Relaxed surfaces of La3InPo6 (Cmc21)

Miller indices refer to the conventional cell with roughly a = 12.9 Å, b = 16.0 Å, c = 7.8 Å. A slab's termination, or an adsorbate's site, needn't be the most stable one. Unless it was free, the lattice is the bulk crystal's, which may come from another functional.

A (110) slab (4 In, 12 La and 24 Po atoms), relaxed in r2SCAN:
40
Lattice="7.7803 0 0 0 10.2613 0 0 0 34.5973" pbc="T T F"
Po 6.399 7.979 7.785
Po 6.916 2.39 8.5
Po 2.904 2.784 8.935
La 5.167 5.041 8.952
La 4.776 0.249 9.567
Po 3.067 7.589 9.903
In 0.185 7.661 10.16
La 0.733 2.59 11.312
Po 6.79 5.454 11.679
Po 6.977 9.79 11.962
Po 3.091 0.405 12.636
La 4.524 7.576 13.138
Po 2.813 4.723 13.151
In 4.305 2.505 14.315
Po 7.177 2.715 14.493
La 0.694 9.96 15.091
Po 6.911 7.084 15.329
Po 3.064 7.967 16.047
La 1.515 5.014 16.294
Po 2.798 1.917 16.726
Po 6.688 0.236 17.871
La 5.405 7.401 18.303
Po 6.954 4.448 18.55
Po 3.021 5.33 19.269
La 4.584 2.455 19.507
Po 3.287 9.7 20.104
In 0.415 9.91 20.283
Po 6.703 7.692 21.446
La 0.634 4.839 21.46
Po 6.981 1.749 21.961
Po 3.087 2.624 22.636
Po 2.9 6.961 22.919
La 4.624 9.825 23.286
In 4.075 4.754 24.437
Po 6.957 4.826 24.694
La 0.886 1.905 25.03
La 1.277 7.374 25.645
Po 6.795 9.631 25.662
Po 3.026 10.025 26.097
Po 2.509 4.436 26.812

A (110) slab (4 In, 12 La and 24 Po atoms), relaxed in r2SCAN:
40
Lattice="7.7803 0 0 0 10.2613 0 0 0 34.9983" pbc="T T F"
Po 3.057 8.269 7.822
Po 2.809 2.503 8.345
La 4.174 5.372 8.807
Po 7.148 0.606 9.213
In 4.319 0.187 9.409
Po 6.943 5.101 10.256
La 0.771 8.105 10.292
La 1.403 2.74 11.385
Po 2.802 5.803 11.566
Po 2.859 10.049 11.939
Po 6.648 8.352 13.045
La 5.428 5.223 13.433
Po 6.911 2.264 13.669
Po 3.03 3.152 14.435
La 4.56 0.277 14.744
Po 3.264 7.487 15.312
In 0.386 7.724 15.435
La 0.671 2.666 16.581
Po 6.665 5.498 16.556
Po 6.962 9.824 17.136
Po 3.072 0.438 17.863
Po 2.775 4.764 18.442
La 4.561 7.595 18.417
In 4.276 2.537 19.563
Po 7.155 2.774 19.687
La 0.67 9.985 20.254
Po 6.92 7.109 20.563
Po 3.021 7.997 21.329
La 1.538 5.039 21.565
Po 2.757 1.909 21.953
Po 6.749 0.212 23.059
Po 6.692 4.459 23.432
La 5.293 7.521 23.613
La 4.661 2.156 24.706
Po 3.053 5.16 24.742
In 0.429 10.074 25.59
Po 3.258 9.655 25.786
La 0.284 4.889 26.191
Po 6.699 7.759 26.653
Po 6.947 1.993 27.176

A (021) slab (4 In, 12 La and 24 Po atoms), relaxed in r2SCAN with the first 13 atoms held:
40
Lattice="12.8774 0 0 -6.4167 11.1648 0 0 0 26.8185" pbc="T T F"
Po 11.394 0.858 11.427
Po 0.726 4.601 11.469
Po 2.833 8.243 11.469
In 5.944 4.012 12.407
Po 8.346 2.622 13.427
Po -2.391 6.404 13.391
Po -0.283 10.047 13.391
Po 2.141 1.377 13.827
La 0.9 6.931 13.778
Po 6.334 8.622 13.827
In 12.339 0.312 14.176
Po 4.029 5.12 14.263
La -3.313 9.369 14.466
Po 2.556 3.508 7.785
Po 4.693 7.2 7.785
Po -1.747 5.892 8.203
Po 0.482 9.744 8.203
La 5.734 4.134 8.529
Po 8.616 2.466 8.653
La 1.633 6.507 8.91
In -1.857 8.526 9.136
La 1.798 1.831 10.422
La 5.769 8.694 10.422
Po -3.921 9.721 10.7
Po 5.026 1.83 10.774
Po 7.379 5.895 10.774
La 8.012 0.158 10.917
La 10.316 4.139 10.917
La 7.444 0.458 15.864
La 9.773 4.483 15.864
Po 0.333 4.43 16.211
Po 2.786 8.668 16.211
Po 10.738 1.238 16.396
La 3.55 2.819 16.564
La 5.785 6.682 16.564
Po 6.825 3.503 17.107
Po -4.015 7.351 17.112
Po -1.913 10.983 17.112
In 1.818 6.399 17.574
Po 3.898 5.196 18.985

A (221) slab (6 In, 18 La and 36 Po atoms), relaxed in r2SCAN with the first 20 atoms held:
60
Lattice="10.2613 0 0 2.1535 18.5145 0 0 0 27.8618" pbc="T T F"
Po 1.716 7.793 12.036
Po 5.366 3.097 12.147
Po 7.649 7.232 12.372
La 2.442 4.459 12.785
In 4.691 13.379 12.777
Po 6.919 11.52 12.899
La 4.821 8.77 13.278
Po 9.203 16.148 13.443
Po 2.591 11.446 13.55
La 5.039 0.205 13.815
La 9.748 12.98 13.927
In 9.877 7.888 14.116
Po 1.919 1.453 14.155
Po 4.915 15.893 14.182
La 7.376 4.498 14.336
La 12.126 17.291 14.42
Po 8.011 1.324 14.898
Po 4.404 5.946 14.908
Po 10.495 5.323 15.332
Po 9.653 10.205 15.826
Po 2.029 1.023 7.65
Po 7.43 14.885 7.946
Po 7.617 0.676 8.158
Po 7.03 4.961 8.319
Po 9.464 9.529 8.833
La 4.72 16.442 8.814
La 4.861 2.283 9.106
In 4.944 6.622 9.185
Po 2.601 4.957 9.31
In 10.088 1.209 9.615
La 7.394 12.019 9.649
Po 4.863 9.43 9.749
Po 4.16 13.24 9.847
La 9.672 6.439 9.871
La 9.323 16.493 10.116
La 1.822 10.742 10.384
Po 10.22 13.336 10.653
Po 6.515 18.005 10.772
Po 2.273 17.133 10.987
Po 9.745 3.52 11.446
Po 1.703 14.308 16.243
Po 5.146 9.598 16.342
Po 7.627 13.837 16.45
In 2.333 1.613 17.076
Po 6.751 18.2 17.166
La 4.788 15.329 17.416
La 2.346 11.037 17.472
Po 2.577 17.987 17.746
Po 7.186 4.142 17.797
La 7.576 0.798 18.016
La 4.864 6.707 18.042
La 7.285 11.076 18.315
La 9.945 6.09 18.423
In 9.819 14.42 18.368
Po 2.401 4.066 18.6
Po 2.108 8.147 19.058
Po 4.568 12.707 19.263
Po 7.524 8.005 19.495
Po 10.221 11.878 19.662
Po 9.549 16.74 19.943

A (131) slab (6 In, 18 La and 36 Po atoms), relaxed in r2SCAN with the first 24 atoms held:
60
Lattice="12.8774 0 0 -1.76 14.9609 0 0 0 28.6216" pbc="T T F"
Po 4.148 2.164 11.978
Po 10.948 14.495 12.132
Po 10.044 8.621 12.379
Po 5.536 6.052 12.487
Po 4.276 13.488 12.967
La 2.504 4.676 13.496
Po 0.283 11.01 13.491
Po 12.152 5.24 13.735
In 6.955 12.629 13.687
La 11.136 2.153 13.807
Po 7.804 2.415 13.946
Po 6.544 9.851 14.426
La 3.313 10.781 14.741
In 6.933 5.043 14.825
Po 2.391 7.63 14.848
La 4.86 0.898 15.012
La -0.9 8.263 15.011
Po 1.483 1.751 15.09
La -1.146 13.336 15.323
Po 8.513 14.307 15.448
Po 8.848 6.763 16.135
Po 4.531 4.133 16.29
Po 1.867 13.22 16.536
Po 10.237 10.651 16.644
Po 10.343 12.765 7.944
Po -0.425 8.867 8.729
Po 7.368 0.73 8.993
Po 8.34 6.248 9.288
Po 1.34 12.849 9.378
La 8.717 14.818 9.549
La 4.573 12.833 9.921
In 1.903 8.091 10.083
Po 1.817 5.299 10.255
Po 10.658 2.954 10.6
La 11.372 6.206 10.642
La 11.29 11.301 10.669
La 7.383 3.521 10.84
Po 7.762 11.961 10.868
Po 3.997 9.747 11.016
In 2.517 0.009 11.088
La 7.111 8.538 11.236
Po 10.856 3.138 17.082
Po 6.937 0.763 17.386
In 0.639 2.148 17.938
La 3.13 6.661 17.922
La 7.114 9.32 17.885
Po 3.839 9.884 17.988
Po -0.316 6.782 18.144
Po -1.677 14.37 18.58
La 9.813 0.473 18.814
In 11.134 9.113 18.858
La 4.066 13.134 18.99
La 9.341 5.437 19.083
Po 7.188 12.316 19.267
Po 6.073 6.322 19.38
La 5.496 2.797 19.487
Po 2.226 3.898 19.588
Po 9.041 8.451 20.567
Po 8.567 2.813 20.762
Po 4.55 0.202 20.944
